Relaxed structures from a DFT study of a Si dangling bond (backed by two N and one O) near the interface of Si2N2O on Si(001)

They can include metastable forms and reference structures, such as a clean host or a free molecule. Learned potentials proposed many of the starting structures, and made any amorphous part.

A reaction's end (ClH7N50O25Si161), relaxed in HSE06:
244
Lattice="11.5491 0 0 0 11.5491 0 -0.0578 0.2343 28.0609" pbc="T T T"
N 11.323 0.238 0.162
O 7.344 7.63 0.205
N 3.506 3.33 0.369
Si 9.508 3.921 0.745
Si 6.542 11.525 0.67
Si 1.377 0.338 0.892
Si 5.101 3.714 0.926
Si 5.847 7.697 0.913
Si 1.358 7.769 0.923
Si 9.7 0.115 0.977
Si 10.479 7.835 1.038
Si 2.082 4.022 1.144
Si 1.885 9.816 2.047
Si 5.821 1.834 2.118
Si 9.621 5.884 2.096
Si 5.936 9.703 2.127
Si 5.58 5.734 2.188
Si 9.534 2.069 2.262
Si 9.749 9.705 2.274
Si 1.672 2.088 2.413
Si 1.921 5.981 2.372
Si 3.878 9.786 3.396
Si 3.807 1.925 3.485
Si 7.637 5.825 3.45
Si 7.63 2.001 3.601
Si 11.473 5.783 3.605
Si 7.773 9.639 3.58
Si 0.088 9.764 3.629
Si 3.825 5.937 3.696
Si 11.364 2.047 3.751
Si 7.695 0.045 4.922
Si 3.818 0.065 4.9
Si 3.83 3.887 4.868
Si 7.669 3.949 4.9
Si 7.675 7.716 4.913
Si 11.529 7.774 4.919
Si 3.86 7.909 4.916
Si 11.512 0.086 5.026
Si 11.474 3.953 5.053
Si 5.739 3.939 6.249
Si 1.921 0.083 6.309
Si 5.752 0.068 6.261
Si 9.575 0.053 6.341
Si 1.927 3.898 6.271
Si 9.538 3.941 6.338
Si 1.919 7.792 6.272
Si 5.762 7.808 6.3
Si 9.598 7.754 6.296
Si 5.756 2.014 7.612
Si 1.936 5.83 7.608
Si 5.73 5.843 7.633
Si 1.918 2.006 7.658
Si 9.576 2.001 7.668
Si 9.582 5.844 7.688
Si 1.895 9.702 7.657
Si 5.758 9.727 7.663
Si 9.572 9.678 7.684
Si 3.844 2.023 8.995
Si 7.652 2.006 9.014
Si 11.524 2.002 8.996
Si 0.007 5.798 8.976
Si 3.819 5.813 9.009
Si 7.644 5.83 9.023
Si 3.826 9.714 9.019
Si 11.526 9.69 9.018
Si 7.654 9.72 9.052
Si 0.002 7.717 10.313
Si 3.822 7.749 10.322
Si 3.833 0.123 10.363
Si 7.656 0.116 10.405
Si 11.526 0.093 10.358
Si -0.01 3.897 10.395
Si 3.813 3.902 10.415
Si 7.657 3.899 10.411
Si 7.639 7.76 10.352
Si 9.611 7.718 11.624
Si 9.611 0.099 11.723
Si 1.907 0.158 11.716
Si 1.915 7.747 11.682
Si 5.715 7.716 11.698
Si 5.723 0.122 11.769
Si 1.889 3.889 11.81
Si 5.729 3.873 11.788
Si 9.609 3.885 11.759
Si 9.623 9.642 12.934
Si 1.901 9.729 12.935
Si 9.572 5.851 13.049
Si 5.689 9.665 12.974
Si 5.741 5.808 13.106
Si 1.918 5.861 13.106
Si 9.654 1.972 13.173
Si 1.885 1.987 13.257
Si 5.717 2.001 13.252
Si 7.664 9.525 14.184
Si 3.764 9.686 14.32
Si 0 9.799 14.263
Si 11.49 5.978 14.379
Si 7.73 1.927 14.522
Si 3.846 5.788 14.499
Si 7.673 5.764 14.452
Si 3.786 1.974 14.704
Si 11.513 2.021 14.686
Si 7.652 11.344 15.573
Si 7.593 7.735 15.712
Si 3.758 7.794 15.699
Si -0.029 7.978 15.664
Si 0 4.177 15.837
Si 7.818 3.883 15.891
Si 3.791 11.421 15.895
Si 11.441 11.46 15.92
Si 3.809 3.993 16.079
Si 9.543 8.19 16.904
Si 5.84 10.663 16.875
Si 5.639 8.153 17.024
Si 1.845 7.846 17.081
Si 9.367 11.065 17.128
Si 5.903 3.658 17.226
Si 1.827 11.074 17.247
Si 9.733 4.408 17.302
Si 1.798 4.629 17.316
O 9.316 0.954 17.957
N 1.686 6.285 18.027
N 1.899 9.422 17.98
N 9.093 9.558 18.038
N 6.103 2.169 18.232
H 10.063 3.325 18.248
O 5.299 7.213 18.364
O 1.492 3.479 18.468
Si 9.761 6.559 18.465
N 1.941 0.633 18.586
N 6.315 4.666 18.639
Si 6.16 0.473 18.698
N 8.252 7.132 19.096
Si 8.877 1.377 19.438
Si 1.748 2.182 19.391
Si 5.476 5.962 19.403
Si 6.656 3.22 19.49
Si 8.29 8.83 19.471
N 11.019 7.015 19.641
N 4.864 11.202 19.585
Si 3.32 0.321 19.691
Si 1.116 6.529 19.683
Si 1.657 9.434 19.685
N 7.515 0.426 19.839
N 3.384 2.029 19.928
N 8.275 2.937 19.897
H 7.908 6.653 19.922
O 6.807 9.373 19.925
N 4.104 5.091 19.983
O 0.083 9.624 20.043
N 2.105 7.887 20.338
O 10.155 1.09 20.401
Si 4.122 3.381 20.641
N 2.525 10.614 20.601
Si 10.843 8.368 20.719
Si 5.516 10.027 20.746
O 5.705 3.041 20.807
N 1.35 5.286 20.786
O 6.138 6.582 20.795
N 0.858 2.433 20.918
N 9.228 8.777 20.929
Si 3.01 5.443 21.241
Si 10.91 1.962 21.545
N 4.699 8.655 21.462
Si 7.51 0.32 21.559
Si 8.551 3.151 21.577
O 10.137 3.405 21.69
Si 1.345 3.864 21.784
Si 3.067 8.129 21.801
N 3.067 3.848 21.87
N 6.032 11.168 21.971
Cl 7.701 4.834 22.127
Si 5.865 7.509 22.121
O 11.499 8.135 22.19
Si 2.432 10.765 22.278
N 8.722 10.969 22.32
N 8.072 1.752 22.443
N 3.111 6.57 22.497
Si 8.688 9.289 22.467
N 7.15 8.522 22.711
O 3.625 11.702 22.736
O 1.1 11.44 22.834
N 2.553 9.24 22.985
Si 5.144 0.341 23.217
N 10.767 1.385 23.19
H 6.013 2.586 23.341
Si 9.152 0.699 23.39
N 5.16 2.05 23.389
N 0.774 4.253 23.429
N 5.401 6.484 23.55
H 6.806 8.834 23.619
Si 11.091 8.082 23.759
Si 0.825 1.088 23.891
N 9.736 9.146 23.904
N 2.187 2.153 23.961
Si 3.788 5.998 24.007
N 10.517 6.528 24.035
O 7.958 6.429 24.155
Si 3.857 2.626 24.296
N 3.483 4.338 24.438
Si 11.282 5.096 24.421
Si 2.181 9.355 24.646
Si 1.871 3.713 24.685
Si 6.515 6.094 24.749
N 5.423 11.378 24.815
N 0.871 8.216 24.857
H 1.761 10.694 24.934
N 8.524 11.583 24.893
Si 9.229 6.033 25.01
N 9.833 4.403 25.071
H 5.203 10.443 25.129
O 6.609 4.555 25.26
Si 9.2 10.046 25.273
O 0.564 0.714 25.448
N 3.204 6.808 25.421
O 3.434 9.312 25.75
N 0.708 5.494 25.848
Si 1.508 6.977 25.875
N 4.122 2.092 25.962
O 6.374 7.132 25.996
Si 5.427 1.009 26.055
N 6.873 1.99 26.122
O 8.086 9.184 26.096
N 9.797 1.754 26.312
N 1.633 3.228 26.346
O 10.401 10.506 26.277
Si 8.258 1.002 26.357
Si 10.972 0.487 26.538
Si 9.755 3.443 26.476
O 8.934 6.703 26.467
Si 6.891 3.651 26.606
Si 7.699 7.748 26.718
Si 3.527 7.968 26.674
Si 2.944 2.432 27.15
Si 0.804 4.41 27.262
N 8.372 3.874 27.409
N 1.962 7.668 27.398
O 5.458 11.705 27.453
O 5.779 4.229 27.582
N 10.793 3.994 27.713
H 10.032 8.266 27.693
O 2.41 1.015 27.798
O 4.65 8.078 27.799
N 8.141 0.314 27.997
